Relaxed structures from a DFT study of the aqueous cleavage of the Si-Si bond of Si(SiH3)F2-SiH3 (a cluster model of silicon) by H3PO4; 3 further explicit waters

They can include metastable forms and fragments. Learned potentials proposed many of the starting structures.

The reactants' complex (2 F, 15 H, 7 O, 1 P and 3 Si atoms, singlet), relaxed in B3LYP-D4 in a continuum of water:
28
pbc="F F F"
F -1.642 -0.152 4.672
Si -1.384 0.204 3.08
F -0.216 -0.891 2.753
Si -0.521 2.387 3.077
Si -3.387 -0.363 1.995
O -0.193 0.942 -1.737
P -0.079 0.233 -0.337
O -0.372 -1.301 -0.539
O 1.396 0.387 0.169
O -1.049 0.814 0.621
O 1.383 -0.164 -3.52
O 1.057 -2.616 -2.35
O 3.279 0.336 -1.593
H 0.824 2.419 2.454
H -1.439 3.288 2.339
H -0.4 2.896 4.472
H -3.984 0.846 1.376
H -3.145 -1.393 0.955
H -4.369 -0.911 2.973
H 0.376 0.562 -2.481
H 0.198 -1.8 -1.197
H 2.15 0.37 -0.522
H 1.288 -0.048 -4.478
H 1.27 -1.125 -3.329
H 0.569 -3.359 -2.741
H 1.889 -2.997 -2.024
H 2.767 0.245 -2.43
H 3.734 1.191 -1.658

The products' complex (2 F, 15 H, 7 O, 1 P and 3 Si atoms, singlet), relaxed in B3LYP-D4 in a continuum of water:
28
pbc="F F F"
F -2.905 0.786 0.709
Si -2.212 -0.22 -0.335
F -3.313 -0.383 -1.497
Si -1.635 -2.277 0.606
Si -0.471 2.069 2.577
O 1.273 1.741 -1.259
P 0.531 0.483 -1.488
O 0.427 0.13 -3.003
O 1.071 -0.788 -0.772
O -0.98 0.634 -0.989
O -0.969 -1.967 -3.561
O 2.771 2.1 1.009
O 2.402 -0.544 1.359
H -2.862 -2.852 1.208
H -0.598 -2.059 1.637
H -1.14 -3.145 -0.488
H -0.559 3.008 1.435
H -1.758 2.066 3.317
H 0.612 2.498 3.494
H -0.124 -0.699 -3.234
H 3.236 -1.032 1.282
H 1.611 -0.685 0.116
H -0.878 -2.635 -2.862
H -1.919 -1.77 -3.595
H 3.667 2.36 0.745
H 2.256 2.06 0.168
H -0.185 0.703 2.082
H 2.652 0.42 1.339

An intermediate (2 F, 15 H, 7 O, 1 P and 3 Si atoms, singlet), relaxed in B3LYP-D4 in a continuum of water:
28
pbc="F F F"
F -1.511 -2.303 -0.375
Si -1.42 -0.534 -0.613
F -1.278 1.254 -0.773
Si -3.733 -0.418 -0.238
Si -0.312 -0.771 -2.673
O 0.112 -2.694 1.7
P 0.694 -1.251 1.438
O 1.204 -0.638 2.687
O 1.786 -1.491 0.329
O -0.434 -0.394 0.791
O 0.87 2.057 2.632
O 0.868 2.368 0.138
O 2.791 0.76 -0.673
H -4.3 0.954 -0.334
H -4.039 -0.948 1.121
H -4.45 -1.278 -1.22
H 0.168 -2.154 -2.935
H 0.854 0.15 -2.761
H -1.243 -0.401 -3.777
H -0.534 -2.943 0.997
H 1.029 1.086 2.758
H 2.217 -0.663 -0.037
H 0.867 2.266 1.186
H 1.618 2.508 3.056
H 0.019 1.964 -0.212
H 1.625 1.797 -0.207
H 2.852 0.711 -1.642
H 3.679 1.007 -0.365

A reactant or product on its own (2 F, 5 H, 4 O, 1 P and 2 Si atoms, singlet), relaxed in B3LYP-D4 in a continuum of water:
14
pbc="F F F"
O 2.201 -0.59 2.071
P 1.684 -0.521 0.701
O 2.622 -1.322 -0.28
O 1.456 0.922 0.098
O 0.244 -1.132 0.522
Si -1.267 -0.883 -0.076
F -2.224 -1.705 0.915
F -1.329 -1.696 -1.46
Si -1.893 1.353 -0.325
H 2.368 -1.319 -1.222
H 2.201 1.544 0.18
H -3.353 1.379 -0.578
H -1.56 2.062 0.931
H -1.148 1.909 -1.477
